Relaxed point defects in WMo (Cmmm)

Each is one defect in a periodic cell, named by the atoms that it adds and removes. Nearby atoms may have rearranged, and its site needn't be the most stable one. Unless it was free, the lattice is the bulk crystal's, which may come from another functional.

Zn in place of one W atom (Mo24W23Zn), relaxed in r2SCAN:
48
Lattice="9.4784 0 0 3.1595 0 -8.9366 0 8.942 -4.4683" pbc="T T T"
Mo 3.159 6.743 -11.196
Mo 6.32 6.704 -11.166
Mo 9.477 6.702 -11.169
Mo 4.753 8.939 -11.159
Mo 11.04 8.941 -11.147
W 6.295 0 -8.936
W 7.9 2.235 -8.938
W 4.755 2.256 -8.936
W 11.042 2.255 -8.935
W 3.158 4.478 -8.946
W 6.321 4.469 -8.935
W 9.478 4.477 -8.93
W 4.739 6.704 -8.933
W 7.898 6.707 -8.94
W 11.059 6.699 -8.936
Mo 7.899 0.002 -6.704
Mo 3.157 2.203 -6.725
Mo 6.322 2.237 -6.698
Mo 9.475 2.238 -6.704
Mo 1.58 4.471 -6.702
Mo 4.74 4.476 -6.697
Mo 7.898 4.466 -6.708
Mo 3.162 6.704 -6.701
Mo 6.316 6.705 -6.707
Mo 9.481 6.739 -6.68
Mo 4.739 8.94 -6.701
W 3.162 0 -4.463
W 6.319 0 -4.468
W 9.476 0 -4.474
W 1.579 2.243 -4.469
W 4.74 2.235 -4.465
W 7.899 2.238 -4.472
W 3.16 4.465 -4.475
W 6.317 4.473 -4.469
W 9.48 4.464 -4.459
W 1.596 6.686 -4.47
W 4.738 6.707 -4.467
W 7.883 6.686 -4.468
Mo 1.597 0.001 -2.258
Mo 7.885 0.003 -2.246
Mo 3.161 2.24 -2.235
Mo 6.317 2.238 -2.239
Mo 9.479 2.199 -2.209
Mo 1.58 4.472 -2.234
Mo 4.739 4.471 -2.234
Mo 7.898 4.47 -2.234
Zn 0 0 0
W 6.343 0 -0.001

Zn in place of one Mo atom (Mo23W24Zn), relaxed in r2SCAN:
48
Lattice="9.4784 0 0 3.1595 0 -8.9366 0 8.942 -4.4683" pbc="T T T"
Mo 4.74 4.457 -11.161
Mo 11.056 4.476 -11.172
Mo 3.142 6.685 -11.17
Mo 6.337 6.685 -11.172
Mo 9.478 6.708 -11.17
W 4.738 6.732 -8.969
W 4.741 2.21 -8.904
W 7.901 2.238 -8.94
W 11.055 2.237 -8.944
W 3.159 4.47 -8.937
W 6.32 4.472 -8.936
W 9.478 4.471 -8.937
W 7.902 6.705 -8.929
W 11.056 6.704 -8.933
W 6.332 8.94 -8.923
Zn 4.739 0 -6.702
Mo 7.869 0 -6.701
Mo 11.088 0 -6.703
Mo 9.479 2.234 -6.703
Mo 3.141 2.257 -6.701
Mo 6.337 2.257 -6.704
Mo 1.579 4.475 -6.695
Mo 4.738 4.485 -6.712
Mo 7.901 4.466 -6.702
Mo 3.16 6.698 -6.702
Mo 6.318 6.707 -6.699
Mo 9.478 6.712 -6.706
Mo 4.74 8.941 -6.699
W 9.478 0.001 -4.469
W 1.577 2.236 -4.467
W 4.736 2.212 -4.498
W 7.903 2.236 -4.461
W 3.159 4.471 -4.468
W 6.319 4.473 -4.462
W 9.479 4.469 -4.474
W 4.742 6.706 -4.469
W 7.895 6.706 -4.475
W 6.319 8.941 -4.468
W 3.146 -0.001 -4.441
W 1.583 6.73 -4.439
Mo 1.579 0.001 -2.237
Mo 7.899 0 -2.234
Mo 3.159 2.244 -2.234
Mo 6.32 2.23 -2.23
Mo 9.479 2.235 -2.238
Mo 4.74 4.467 -2.242
W 3.173 0.001 -0.027
W 9.466 0.002 -0.014
